Relaxed structures from a DFT study of interstitial O in amorphous Ga2O3

They can include metastable forms and reference structures, such as a clean host or a free molecule. Learned potentials proposed many of the starting structures, and made any amorphous part.

A periodic cell (Ga72O109), relaxed in r2SCAN:
181
Lattice="12.8193 0 0 0 12.8193 0 0 0 12.8193" pbc="T T T"
O 12.116 9.678 0.04
O 3.857 7.933 0.083
Ga 8.307 9.412 0.14
O 2.698 12.601 0.235
O 10.617 2.312 0.315
Ga 11.502 3.912 0.326
O 8.096 3.822 0.538
Ga 6.49 1.755 0.638
O 1.809 9.772 0.61
O 5.715 0.082 0.669
Ga 1.602 1.197 0.714
O 8.144 11.175 0.741
Ga 1.859 4.672 0.883
Ga 4.777 6.464 0.908
O 0.511 7.333 0.959
Ga 3.193 10.99 1.043
O 10.477 12.28 1.049
Ga 11.514 6.839 1.306
O 0.078 0.391 1.428
O 6.566 5.566 1.366
O 8.618 8.186 1.395
O 2.022 2.844 1.48
Ga 11.168 1.169 1.675
O 11.013 5.116 1.685
O 3.558 5.463 1.837
Ga 0.249 9.13 1.763
Ga 7.384 7.093 2.025
O 5.669 7.833 2.009
O 4.841 10.723 2.045
Ga 9.028 12.06 2.23
Ga 7.302 4.019 2.282
O 6.558 2.319 2.365
O 12.038 2.823 2.499
O 11.484 8.214 2.501
O 1.045 5.03 2.605
Ga 5.552 12.399 2.561
O 12.432 10.57 2.791
O 2.389 11.349 2.81
O 4.317 0.98 2.897
O 9.759 0.889 2.993
O 1.569 8.42 3.045
Ga 0.527 12.185 2.969
Ga 1.066 3.012 3.077
Ga 5.399 9.31 3.061
O 7.309 12.231 3.122
O 8.846 3.991 3.324
Ga 10.79 3.975 3.344
O 1.619 0.977 3.463
Ga 1.448 6.616 3.507
O 9.462 10.772 3.526
Ga 5.076 2.546 3.59
O 5.773 4.378 3.637
Ga 4.067 5.141 3.603
Ga 10.903 9.552 3.668
O 7.812 6.646 3.773
O 6.967 9.439 4.05
Ga 2.382 9.74 3.997
O 3.412 3.458 4.137
Ga 3.147 12.789 4.089
O 4.11 9.046 4.326
O 12.371 0.066 4.479
O 3.007 6.334 4.533
Ga 7.849 11.033 4.513
O 10.544 5.422 4.65
O 4.83 12.017 4.567
Ga 8.67 5.249 4.654
Ga 9.648 1.304 4.793
Ga 8.076 8.143 4.829
O 9.896 8.259 4.818
O 10.866 2.735 4.905
O 0.93 3.077 4.94
O 0.451 6.809 5.127
O 1.777 10.941 5.158
Ga 0.797 1.187 5.318
O 5.702 2.049 5.286
O 11.612 10.006 5.384
Ga 5.814 0.267 5.696
O 2.507 0.616 5.818
Ga 2.549 3.527 5.782
Ga 11.659 6.287 5.833
Ga 11.681 11.799 5.771
O 8.356 2.107 5.853
O 7.396 12.193 5.892
O 10.031 12.626 5.921
O 7.598 4.915 6.067
Ga 4.255 8.685 6.143
Ga 6.616 3.308 6.293
O 8.55 9.955 6.254
Ga 1.918 6.799 6.358
O 7.295 7.619 6.447
O 2.433 8.603 6.367
Ga 11.592 3.167 6.519
Ga 10.358 9.161 6.495
O 12.337 4.808 6.787
O 5.489 9.848 6.84
O 2.371 5.038 6.881
Ga 1.579 10.525 6.899
O 12.802 1.822 6.96
O 5.233 4.501 6.998
Ga 6.322 6.067 7.022
O 10.863 7.406 7.141
O 0.146 11.874 7.104
O 4.753 7.235 7.222
Ga 8.804 11.76 7.243
O 3.213 2.644 7.277
O 4.994 0.256 7.411
Ga 7.205 9.253 7.412
Ga 3.157 0.763 7.545
Ga 8.826 2.081 7.639
O 10.405 10.55 7.849
O 3.102 11.252 7.826
O 10.343 3.103 7.923
Ga 5.273 11.343 7.921
O 7.218 2.86 8.032
O 0.943 6.852 8.091
Ga 3.67 4.203 8.254
O 0.604 9.765 8.319
O 7.22 11.088 8.314
O 8.953 0.411 8.403
Ga 0.574 5.051 8.36
Ga 12.045 11.075 8.601
Ga 0.203 1.262 8.702
O 6.714 5.831 8.866
Ga 10.873 6.837 8.92
O 1.978 0.774 9.048
Ga 4.265 7.397 9.017
O 11.708 0.058 9.125
O 2.893 8.589 9.221
O 7.562 8.765 9.178
O 1.724 4.044 9.338
Ga 6.647 3.998 9.332
O 11.721 5.231 9.326
Ga 0.917 8.242 9.319
O 3.651 5.741 9.421
Ga 3.147 10.367 9.461
O 4.892 3.4 9.598
O 4.99 10.644 9.636
Ga 10.892 3.579 9.752
O 9.303 6.676 9.819
Ga 10.11 0.511 9.858
O 12.467 2.602 9.887
O 11.817 8.108 9.859
Ga 7.305 7.143 10.077
Ga 6.891 10.319 10.069
O 9.715 2.219 10.358
O 5.402 7.833 10.373
O 12.134 10.626 10.494
O 2.075 11.207 10.671
O 7.632 3.886 10.84
Ga 2.341 0.198 10.915
O 4.192 0.639 10.892
Ga 1.13 3.218 10.952
O 6.789 11.966 11.004
Ga 4.463 2.466 11.135
Ga 3.557 5.203 11.166
O 1.205 8.516 11.175
O 9.701 12.183 11.187
Ga 9.491 6.009 11.537
Ga 11.252 8.598 11.544
O 12.43 11.776 11.453
O 2.981 3.481 11.582
O 10.336 4.366 11.598
O 1.28 1.465 11.697
O 7.711 6.446 11.803
O 6.859 9.352 11.797
Ga 0.89 10.279 11.831
Ga 5.039 8.908 11.871
O 9.77 9.685 11.852
Ga 5.15 12.162 11.878
Ga 9.032 2.804 12.04
O 5.107 5.592 12.075
Ga 8.157 12.365 12.147
O 4.288 10.577 12.239
Ga 6.78 4.733 12.302
O 2.263 5.893 12.294
O 10.776 7.029 12.424
Ga 10.851 11.225 12.422
O 5.601 2.957 12.452
O 0.373 4.084 12.491
O 8.057 1.279 12.626
Ga 1.974 7.698 12.652

A periodic cell (Ga72O109), relaxed in HSE06:
181
Lattice="12.8193 0 0 0 12.8193 0 0 0 12.8193" pbc="T T T"
O 12.122 9.681 0.038
O 3.857 7.924 0.071
Ga 8.3 9.428 0.131
O 10.61 2.332 0.327
Ga 11.495 3.927 0.314
O 2.696 12.603 0.25
O 8.084 3.826 0.529
Ga 6.491 1.762 0.634
O 1.811 9.781 0.621
O 5.72 0.088 0.668
Ga 1.595 1.194 0.71
O 8.155 11.191 0.728
Ga 1.858 4.668 0.889
Ga 4.775 6.459 0.903
O 0.509 7.344 0.954
O 10.479 12.292 1.044
Ga 3.19 10.998 1.053
Ga 11.514 6.851 1.3
O 0.076 0.407 1.447
O 6.571 5.583 1.358
O 8.581 8.2 1.381
O 2.004 2.841 1.479
Ga 11.165 1.18 1.675
O 11.033 5.125 1.682
O 3.564 5.451 1.827
Ga 0.25 9.132 1.767
Ga 7.364 7.11 2.034
O 5.644 7.83 2.028
O 4.832 10.731 2.059
Ga 9.035 12.063 2.226
Ga 7.3 4.031 2.272
O 6.565 2.331 2.355
O 12.027 2.831 2.514
O 11.476 8.225 2.491
O 1.058 5.034 2.608
Ga 5.558 12.403 2.556
O 12.435 10.573 2.789
O 2.389 11.356 2.833
O 4.337 0.994 2.897
O 9.771 0.882 2.998
Ga 0.529 12.186 2.978
Ga 1.047 3.014 3.071
O 1.559 8.415 3.056
Ga 5.383 9.314 3.073
O 7.312 12.23 3.111
O 8.848 4.019 3.309
Ga 10.784 3.986 3.345
O 1.624 0.981 3.464
Ga 1.461 6.612 3.523
O 9.455 10.77 3.515
Ga 5.099 2.553 3.596
O 5.78 4.385 3.618
Ga 4.072 5.137 3.588
Ga 10.898 9.556 3.665
O 7.816 6.664 3.773
Ga 2.371 9.741 4.001
O 6.957 9.446 4.052
Ga 3.161 12.815 4.071
O 3.443 3.461 4.151
O 4.097 9.056 4.339
O 12.389 0.065 4.492
O 3.023 6.326 4.521
Ga 7.846 11.038 4.5
Ga 8.669 5.266 4.645
O 4.834 12.038 4.559
O 10.543 5.423 4.659
Ga 9.665 1.3 4.796
Ga 8.068 8.157 4.833
O 9.884 8.271 4.816
O 10.866 2.742 4.91
O 0.951 3.074 4.934
O 0.458 6.788 5.138
O 1.728 10.895 5.174
Ga 0.814 1.189 5.314
O 5.726 2.05 5.289
O 11.593 10.012 5.378
Ga 5.819 0.268 5.698
O 2.511 0.597 5.813
Ga 2.557 3.548 5.774
Ga 11.665 6.272 5.844
Ga 11.691 11.797 5.775
O 8.371 2.103 5.851
O 7.401 12.193 5.882
O 10.039 12.622 5.919
O 7.598 4.92 6.053
Ga 4.251 8.671 6.15
Ga 6.632 3.313 6.296
O 8.544 9.955 6.258
Ga 1.905 6.793 6.381
O 7.295 7.624 6.446
O 2.442 8.574 6.395
Ga 11.599 3.155 6.522
Ga 10.353 9.161 6.487
O 12.345 4.794 6.796
O 5.481 9.841 6.839
O 2.395 5.046 6.88
Ga 1.572 10.513 6.915
O 12.811 1.814 6.954
O 5.253 4.5 7.007
Ga 6.334 6.069 7.029
O 10.867 7.404 7.138
O 0.136 11.86 7.121
O 4.772 7.236 7.238
Ga 8.8 11.755 7.235
O 3.208 2.656 7.269
O 4.978 0.239 7.401
Ga 7.196 9.259 7.41
Ga 3.16 0.787 7.532
Ga 8.833 2.071 7.631
O 10.401 10.541 7.845
O 3.1 11.215 7.833
O 10.353 3.08 7.923
Ga 5.245 11.328 7.919
O 7.238 2.866 8.027
O 0.935 6.84 8.108
Ga 3.69 4.209 8.243
O 0.598 9.755 8.33
O 7.202 11.089 8.307
O 8.959 0.405 8.396
Ga 0.555 5.048 8.383
Ga 12.034 11.065 8.604
Ga 0.201 1.247 8.693
O 6.733 5.825 8.865
Ga 10.869 6.842 8.917
O 1.981 0.764 9.033
Ga 4.264 7.389 9.024
O 11.706 0.052 9.13
O 2.89 8.573 9.244
O 7.545 8.771 9.174
Ga 6.652 3.994 9.326
O 11.695 5.223 9.316
Ga 0.913 8.237 9.33
O 1.715 4.062 9.353
O 3.67 5.728 9.427
Ga 3.137 10.352 9.47
O 4.902 3.384 9.584
O 4.978 10.636 9.636
Ga 10.896 3.564 9.747
O 9.305 6.698 9.819
Ga 10.107 0.508 9.854
O 12.477 2.598 9.871
O 11.825 8.086 9.874
Ga 7.303 7.148 10.07
Ga 6.874 10.323 10.06
O 9.73 2.215 10.367
O 5.401 7.833 10.374
O 12.134 10.623 10.495
O 2.079 11.205 10.683
O 7.629 3.878 10.836
Ga 2.344 0.197 10.903
O 4.188 0.637 10.903
Ga 1.131 3.214 10.952
O 6.78 11.963 11.007
Ga 4.469 2.464 11.125
Ga 3.552 5.193 11.17
O 1.21 8.518 11.184
O 9.696 12.188 11.185
O 12.414 11.741 11.433
Ga 9.492 6.018 11.528
Ga 11.256 8.606 11.546
O 2.986 3.471 11.568
O 10.332 4.374 11.594
O 1.288 1.457 11.691
O 7.712 6.436 11.782
O 6.854 9.36 11.79
Ga 0.895 10.274 11.843
Ga 5.036 8.91 11.867
O 9.778 9.692 11.865
Ga 5.147 12.162 11.886
Ga 9.027 2.81 12.038
O 5.102 5.58 12.077
Ga 8.152 12.376 12.136
Ga 6.78 4.736 12.291
O 2.263 5.884 12.3
O 4.294 10.578 12.251
O 5.603 2.949 12.439
O 10.765 7.041 12.425
Ga 10.842 11.23 12.424
O 0.371 4.075 12.489
O 8.052 1.287 12.614
Ga 1.973 7.689 12.651

A periodic cell (Ga72O109, charge -1, net moment 1 μB), relaxed in r2SCAN:
181
Lattice="12.8193 0 0 0 12.8193 0 0 0 12.8193" pbc="T T T"
O 3.831 7.981 0.08
O 11.718 9.75 0.081
Ga 8.318 9.323 0.168
Ga 11.509 4.008 0.312
O 2.685 12.63 0.27
O 10.63 2.402 0.375
O 8.126 3.857 0.542
O 1.673 9.813 0.525
O 5.814 12.804 0.528
Ga 6.478 1.704 0.588
Ga 1.592 1.216 0.754
Ga 1.899 4.684 0.84
O 8.312 11.079 0.807
Ga 4.766 6.522 0.903
O 0.412 7.434 0.878
Ga 3.15 10.978 0.993
O 10.449 12.457 1.126
Ga 11.395 6.989 1.188
O 6.568 5.576 1.37
O 8.667 8.121 1.435
O 0.059 0.475 1.52
O 2.012 2.868 1.518
O 11.006 5.228 1.64
Ga 0.19 9.178 1.726
Ga 11.152 1.29 1.78
O 3.588 5.444 1.81
O 4.841 10.701 2.027
Ga 7.374 7.084 2.073
O 5.655 7.823 2.074
O 6.593 2.277 2.324
Ga 7.302 3.999 2.263
Ga 9.064 12.081 2.316
Ga 5.601 12.363 2.409
O 11.475 8.231 2.535
O 12.03 2.918 2.559
O 1.067 5.07 2.576
O 12.39 10.61 2.77
O 2.404 11.294 2.797
O 4.385 0.919 2.854
O 1.585 8.428 2.99
Ga 0.547 12.174 3.026
O 9.731 0.949 3.078
Ga 1.063 3.126 3.093
Ga 5.383 9.328 3.095
O 7.305 12.218 3.135
O 8.838 4.02 3.327
Ga 10.768 4.067 3.341
O 1.661 0.918 3.471
Ga 1.459 6.643 3.489
Ga 5.13 2.489 3.579
O 5.799 4.333 3.612
Ga 4.086 5.103 3.576
O 9.466 10.805 3.612
Ga 10.89 9.557 3.693
O 7.779 6.658 3.827
Ga 2.365 9.716 4.029
O 3.461 3.415 4.132
O 6.956 9.448 4.087
Ga 3.19 12.76 4.054
O 4.126 9.118 4.403
O 12.355 0.105 4.508
O 3.029 6.316 4.5
O 10.523 5.466 4.644
Ga 7.827 11.038 4.561
O 4.8 11.962 4.619
Ga 8.639 5.253 4.682
O 9.888 8.262 4.826
Ga 9.655 1.346 4.865
O 10.845 2.789 4.947
O 0.985 3.061 4.944
Ga 8.067 8.159 4.883
O 0.49 6.812 5.118
O 1.571 10.904 5.096
Ga 0.839 1.18 5.322
O 5.726 1.986 5.288
O 11.59 10.025 5.409
Ga 5.768 0.199 5.742
O 2.541 0.585 5.809
Ga 2.631 3.451 5.799
Ga 11.692 6.29 5.806
Ga 11.676 11.821 5.799
O 8.35 2.09 5.935
O 7.367 12.126 5.997
O 10.02 12.634 5.964
O 7.57 4.881 6.085
Ga 4.265 8.822 6.24
Ga 6.613 3.252 6.327
Ga 2.004 6.791 6.323
O 2.431 8.633 6.315
O 8.536 9.886 6.292
O 7.239 7.589 6.468
Ga 10.366 9.14 6.517
Ga 11.608 3.16 6.553
O 12.355 4.809 6.759
O 2.381 4.993 6.864
Ga 1.464 10.552 6.863
O 0.006 1.819 6.983
O 5.201 4.447 6.985
Ga 6.25 6.031 7.008
O 10.878 7.375 7.114
O 5.501 9.879 7.133
O 4.689 7.239 7.181
O 0.073 11.898 7.173
O 3.247 2.558 7.295
Ga 8.879 11.733 7.301
O 5.06 0.202 7.495
Ga 7.23 9.185 7.493
Ga 3.155 0.598 7.573
Ga 8.838 2.072 7.721
O 2.937 11.345 7.724
O 10.388 10.533 7.891
O 10.357 3.1 7.961
O 7.2 2.81 8.08
O 1.038 6.845 8.07
Ga 5.656 11.444 8.211
Ga 3.626 4.138 8.301
Ga 0.646 5.045 8.303
O 0.524 9.723 8.257
O 9.025 0.397 8.477
O 7.467 10.982 8.503
Ga 0.251 1.231 8.727
Ga 12.023 11.02 8.723
O 6.631 5.773 8.855
Ga 10.87 6.735 8.877
Ga 4.205 7.439 8.979
O 2.018 0.8 9.105
O 7.692 8.606 9.186
O 2.904 8.704 9.159
O 11.797 0.023 9.287
O 1.771 4.01 9.305
O 11.815 5.187 9.301
Ga 0.877 8.243 9.288
Ga 6.615 3.958 9.362
O 3.633 5.77 9.411
Ga 3.132 10.504 9.354
O 4.858 3.399 9.646
O 9.28 6.437 9.69
Ga 10.942 3.581 9.774
O 11.781 8.01 9.793
O 4.861 11.019 9.794
Ga 10.18 0.509 9.944
O 12.505 2.586 9.912
Ga 7.241 7.042 10.063
O 5.387 7.883 10.295
Ga 7.7 10.098 10.335
O 9.76 2.222 10.405
O 11.99 10.476 10.544
O 2.034 11.255 10.602
O 7.604 3.849 10.864
Ga 2.378 0.197 11.009
O 4.24 0.676 10.957
Ga 1.16 3.25 10.95
O 7.053 11.782 11.03
O 1.177 8.567 11.117
Ga 4.426 2.501 11.212
Ga 3.567 5.303 11.174
Ga 11.067 8.868 11.301
O 9.864 12.187 11.33
O 9.265 9.513 11.35
Ga 9.518 6.059 11.475
O 2.992 3.6 11.647
O 10.365 4.41 11.586
Ga 5.262 12.009 11.605
O 1.409 1.567 11.74
Ga 0.771 10.354 11.682
O 7.723 6.429 11.769
Ga 4.997 8.935 11.806
O 6.801 9.263 11.923
Ga 9.054 2.831 12.066
O 5.132 5.662 12.067
O 0.036 12.099 12.098
O 4.256 10.584 12.245
Ga 6.788 4.748 12.321
O 2.254 5.979 12.296
O 10.669 7.233 12.313
Ga 8.275 12.339 12.277
O 5.59 2.993 12.515
O 0.389 4.124 12.484
Ga 11.168 11.528 12.548
O 8.085 1.284 12.611
Ga 1.917 7.793 12.625

A periodic cell (Ga72O109, charge -1, net moment 1 μB), relaxed in HSE06:
181
Lattice="12.8193 0 0 0 12.8193 0 0 0 12.8193" pbc="T T T"
O 3.827 7.973 0.072
O 11.735 9.766 0.053
Ga 8.308 9.337 0.161
Ga 11.503 4.024 0.307
O 2.67 12.629 0.29
O 10.624 2.422 0.381
O 5.824 0.004 0.509
O 8.101 3.842 0.539
O 1.666 9.811 0.517
Ga 6.494 1.724 0.575
Ga 1.587 1.219 0.783
Ga 1.909 4.679 0.833
O 8.317 11.094 0.79
Ga 4.762 6.52 0.905
O 0.407 7.449 0.868
Ga 3.145 10.974 0.997
O 10.447 12.461 1.107
Ga 11.394 7.006 1.172
O 6.571 5.587 1.368
O 8.64 8.131 1.419
O 0.052 0.493 1.543
O 1.987 2.873 1.549
O 11.007 5.248 1.628
Ga 0.2 9.178 1.732
Ga 11.15 1.293 1.769
O 3.593 5.43 1.806
O 4.858 10.708 2.032
Ga 7.362 7.096 2.078
O 5.644 7.827 2.075
O 6.584 2.278 2.314
Ga 7.284 4.004 2.261
Ga 9.073 12.082 2.306
Ga 5.624 12.368 2.364
O 11.46 8.253 2.509
O 12.002 2.949 2.561
O 1.066 5.095 2.565
O 12.401 10.608 2.77
O 2.42 11.237 2.793
O 4.42 0.881 2.899
O 1.572 8.416 3.004
Ga 0.552 12.168 3.03
O 9.746 0.942 3.074
Ga 1.004 3.206 3.082
Ga 5.383 9.334 3.101
O 7.311 12.219 3.118
O 8.825 4.045 3.317
Ga 10.739 4.085 3.337
O 1.698 0.831 3.488
Ga 1.47 6.642 3.508
Ga 5.144 2.469 3.597
O 5.803 4.325 3.6
Ga 4.09 5.083 3.569
O 9.461 10.806 3.6
Ga 10.885 9.562 3.687
O 7.781 6.678 3.828
Ga 2.374 9.699 4.028
O 6.957 9.456 4.087
Ga 3.209 12.704 4.085
O 3.499 3.407 4.158
O 4.129 9.094 4.404
O 12.363 0.102 4.516
O 3.035 6.292 4.492
Ga 7.82 11.049 4.544
Ga 8.625 5.267 4.678
O 10.51 5.467 4.653
O 4.789 11.925 4.689
O 9.882 8.275 4.82
Ga 9.666 1.345 4.86
O 10.843 2.795 4.946
O 1.011 3.039 4.917
Ga 8.064 8.174 4.89
O 0.491 6.787 5.126
O 1.607 10.89 5.109
Ga 0.866 1.164 5.302
O 5.746 1.975 5.302
O 11.582 10.032 5.398
Ga 5.765 0.188 5.763
O 2.551 0.583 5.835
Ga 2.642 3.442 5.803
Ga 11.692 6.271 5.815
Ga 11.673 11.824 5.798
O 8.363 2.093 5.928
O 7.375 12.123 5.988
O 10.02 12.635 5.958
O 7.56 4.883 6.076
Ga 4.269 8.807 6.242
Ga 6.614 3.254 6.335
Ga 1.997 6.778 6.334
O 2.444 8.603 6.322
O 8.534 9.877 6.299
Ga 11.616 3.142 6.55
O 7.238 7.59 6.467
Ga 10.367 9.142 6.505
O 12.36 4.791 6.762
O 2.386 4.987 6.863
Ga 1.468 10.569 6.874
O 0.025 1.815 6.971
O 5.211 4.445 7.002
Ga 6.255 6.03 7.02
O 10.881 7.374 7.105
O 5.495 9.868 7.143
O 4.707 7.24 7.199
O 0.066 11.889 7.171
O 3.244 2.563 7.308
Ga 8.874 11.729 7.292
O 5.061 0.193 7.516
Ga 7.226 9.184 7.494
Ga 3.158 0.603 7.59
Ga 8.843 2.067 7.707
O 2.931 11.347 7.751
O 10.392 10.534 7.874
O 10.37 3.075 7.958
O 7.215 2.817 8.078
O 1.035 6.835 8.078
Ga 5.642 11.428 8.222
Ga 3.63 4.141 8.303
Ga 0.639 5.04 8.314
O 0.532 9.729 8.261
O 9.026 0.396 8.466
O 7.459 10.98 8.501
Ga 0.254 1.23 8.716
Ga 12.018 11.019 8.719
O 6.644 5.767 8.859
Ga 10.868 6.74 8.869
Ga 4.199 7.438 8.986
O 2.014 0.795 9.116
O 7.673 8.608 9.19
O 2.901 8.701 9.169
O 11.794 0.029 9.272
O 1.768 4.023 9.321
O 11.798 5.182 9.287
Ga 0.872 8.243 9.282
Ga 6.616 3.953 9.361
O 3.642 5.765 9.418
Ga 3.116 10.501 9.372
O 4.861 3.396 9.648
O 9.283 6.457 9.686
Ga 10.949 3.572 9.767
O 11.779 8.01 9.785
O 4.847 11.013 9.804
Ga 10.179 0.514 9.928
O 12.516 2.587 9.904
Ga 7.23 7.044 10.064
O 5.378 7.878 10.303
Ga 7.693 10.099 10.331
O 9.776 2.224 10.408
O 11.983 10.492 10.539
O 2.029 11.251 10.629
O 7.601 3.845 10.864
Ga 2.369 0.196 11.029
O 4.226 0.674 10.971
Ga 1.16 3.244 10.958
O 7.043 11.777 11.026
O 1.171 8.559 11.11
Ga 4.423 2.498 11.209
Ga 3.567 5.298 11.178
Ga 11.06 8.877 11.282
O 9.261 9.53 11.348
O 9.854 12.197 11.313
Ga 9.519 6.068 11.462
O 10.361 4.42 11.583
Ga 5.256 12.008 11.601
O 2.993 3.597 11.65
Ga 0.752 10.334 11.683
O 1.413 1.57 11.763
O 7.724 6.418 11.755
Ga 4.995 8.935 11.809
O 6.798 9.266 11.915
Ga 9.053 2.839 12.06
O 5.128 5.656 12.075
O 0.016 12.114 12.071
Ga 6.785 4.749 12.315
O 2.256 5.976 12.3
O 10.659 7.25 12.302
O 4.264 10.585 12.261
Ga 8.267 12.347 12.259
O 5.587 2.991 12.502
O 0.389 4.12 12.489
Ga 11.143 11.524 12.525
O 8.089 1.289 12.593
Ga 1.911 7.788 12.616

A periodic cell (Ga72O109, charge -2), relaxed in r2SCAN:
181
Lattice="12.8193 0 0 0 12.8193 0 0 0 12.8193" pbc="T T T"
O 3.842 7.979 0.072
O 11.713 9.784 0.072
Ga 8.34 9.331 0.154
Ga 11.5 4.037 0.327
O 2.751 12.674 0.313
O 10.621 2.428 0.373
O 5.826 0.018 0.497
O 8.086 3.816 0.548
O 1.7 9.767 0.508
Ga 6.516 1.73 0.558
Ga 1.485 1.14 0.738
Ga 1.919 4.648 0.803
O 0.383 7.448 0.847
O 8.303 11.082 0.809
Ga 4.759 6.525 0.899
Ga 3.135 10.976 0.984
O 10.444 12.489 1.104
Ga 11.369 7.033 1.155
O 6.568 5.58 1.369
O 8.665 8.125 1.427
O 1.945 2.831 1.52
O 10.954 5.28 1.618
O 0.015 0.618 1.718
Ga 0.167 9.213 1.664
Ga 11.105 1.327 1.803
O 3.606 5.404 1.792
O 4.877 10.704 2.018
Ga 7.372 7.093 2.068
O 5.654 7.822 2.07
O 6.564 2.267 2.313
Ga 7.263 3.998 2.272
Ga 9.077 12.075 2.302
Ga 5.636 12.366 2.328
O 11.966 3.013 2.547
O 1.062 5.086 2.538
O 11.458 8.264 2.509
O 12.401 10.622 2.774
O 2.424 11.209 2.773
O 4.432 0.82 2.963
O 1.55 8.412 2.982
O 9.702 0.96 3.085
Ga 0.987 3.189 3.057
Ga 5.393 9.335 3.09
Ga 0.542 12.182 3.062
O 7.306 12.222 3.126
O 8.804 4.04 3.328
Ga 10.717 4.126 3.333
Ga 1.446 6.64 3.472
O 1.73 0.783 3.557
Ga 5.123 2.442 3.598
O 5.803 4.315 3.623
Ga 4.083 5.075 3.566
O 9.472 10.821 3.618
Ga 10.906 9.579 3.685
O 7.768 6.68 3.83
Ga 2.365 9.679 4.005
O 3.485 3.39 4.142
O 6.964 9.455 4.081
Ga 3.203 12.618 4.149
O 4.13 9.065 4.379
O 12.34 0.116 4.543
O 3.014 6.286 4.479
O 10.487 5.491 4.649
Ga 7.817 11.053 4.552
Ga 8.602 5.268 4.688
O 9.904 8.274 4.812
O 4.766 11.845 4.79
Ga 9.649 1.355 4.873
O 10.822 2.808 4.945
O 0.992 3.036 4.902
Ga 8.08 8.18 4.888
O 0.48 6.797 5.106
O 1.676 10.928 5.097
Ga 0.877 1.155 5.321
O 5.725 1.965 5.312
O 11.608 10.039 5.403
Ga 5.747 0.181 5.778
Ga 2.631 3.422 5.795
Ga 11.682 6.29 5.803
Ga 11.669 11.832 5.829
O 2.559 0.59 5.886
O 8.341 2.094 5.947
O 7.372 12.129 6.001
O 10.014 12.649 5.978
O 7.56 4.874 6.098
Ga 4.267 8.821 6.223
Ga 6.606 3.241 6.341
Ga 1.998 6.779 6.31
O 2.433 8.617 6.281
O 8.53 9.868 6.278
Ga 11.61 3.147 6.543
O 7.25 7.577 6.467
Ga 10.377 9.145 6.501
O 12.35 4.802 6.74
O 2.37 4.978 6.849
Ga 1.491 10.563 6.864
O 0.029 1.833 6.979
O 5.199 4.441 6.996
Ga 6.246 6.027 7.013
O 10.868 7.374 7.105
O 5.503 9.86 7.138
O 4.692 7.233 7.169
O 0.097 11.897 7.175
O 3.252 2.569 7.314
Ga 8.874 11.738 7.301
Ga 7.234 9.173 7.491
O 5.082 0.218 7.553
Ga 3.168 0.604 7.629
Ga 8.833 2.07 7.732
O 2.967 11.334 7.741
O 10.391 10.546 7.854
O 10.359 3.089 7.952
O 7.195 2.808 8.095
O 1.04 6.837 8.056
O 0.513 9.692 8.201
Ga 5.659 11.43 8.21
Ga 3.62 4.141 8.304
Ga 0.644 5.039 8.287
O 9.016 0.395 8.488
O 7.474 10.972 8.494
Ga 0.263 1.226 8.72
Ga 12.029 10.998 8.719
O 6.615 5.768 8.863
Ga 10.861 6.721 8.865
Ga 4.207 7.437 8.968
O 2.017 0.803 9.132
O 2.908 8.696 9.122
O 7.681 8.598 9.187
O 11.8 0.022 9.254
O 1.765 4.018 9.312
O 11.809 5.169 9.278
Ga 0.854 8.242 9.279
Ga 6.594 3.952 9.374
O 3.631 5.771 9.405
Ga 3.169 10.483 9.361
O 4.837 3.398 9.665
O 9.266 6.418 9.666
Ga 10.942 3.576 9.765
O 11.789 7.956 9.793
O 4.905 10.983 9.806
Ga 10.199 0.512 9.935
O 12.501 2.578 9.91
Ga 7.22 7.042 10.07
O 5.378 7.879 10.297
Ga 7.69 10.098 10.333
O 9.76 2.227 10.391
O 11.966 10.435 10.488
O 2.073 11.237 10.582
O 4.223 0.665 10.948
Ga 1.146 3.255 10.949
O 7.601 3.846 10.864
O 7.09 11.788 11.038
Ga 2.341 0.161 11.075
O 1.187 8.598 11.089
Ga 4.387 2.487 11.227
Ga 3.561 5.321 11.174
Ga 11.074 8.921 11.263
O 9.252 9.525 11.326
O 9.947 12.21 11.339
Ga 9.521 6.079 11.456
O 10.355 4.423 11.585
Ga 0.742 10.412 11.647
Ga 5.282 12.02 11.595
O 1.418 1.592 11.744
O 2.978 3.627 11.675
O 7.722 6.422 11.766
Ga 5.002 8.944 11.812
O 6.806 9.255 11.923
Ga 9.059 2.841 12.055
O 5.134 5.664 12.061
Ga 6.78 4.745 12.319
O 2.254 6.002 12.3
O 10.643 7.277 12.284
O 4.275 10.598 12.252
O 0.245 12.088 12.274
Ga 8.355 12.329 12.266
O 5.577 2.994 12.502
O 0.372 4.143 12.472
Ga 11.349 11.648 12.544
O 8.11 1.277 12.583
Ga 1.903 7.828 12.612
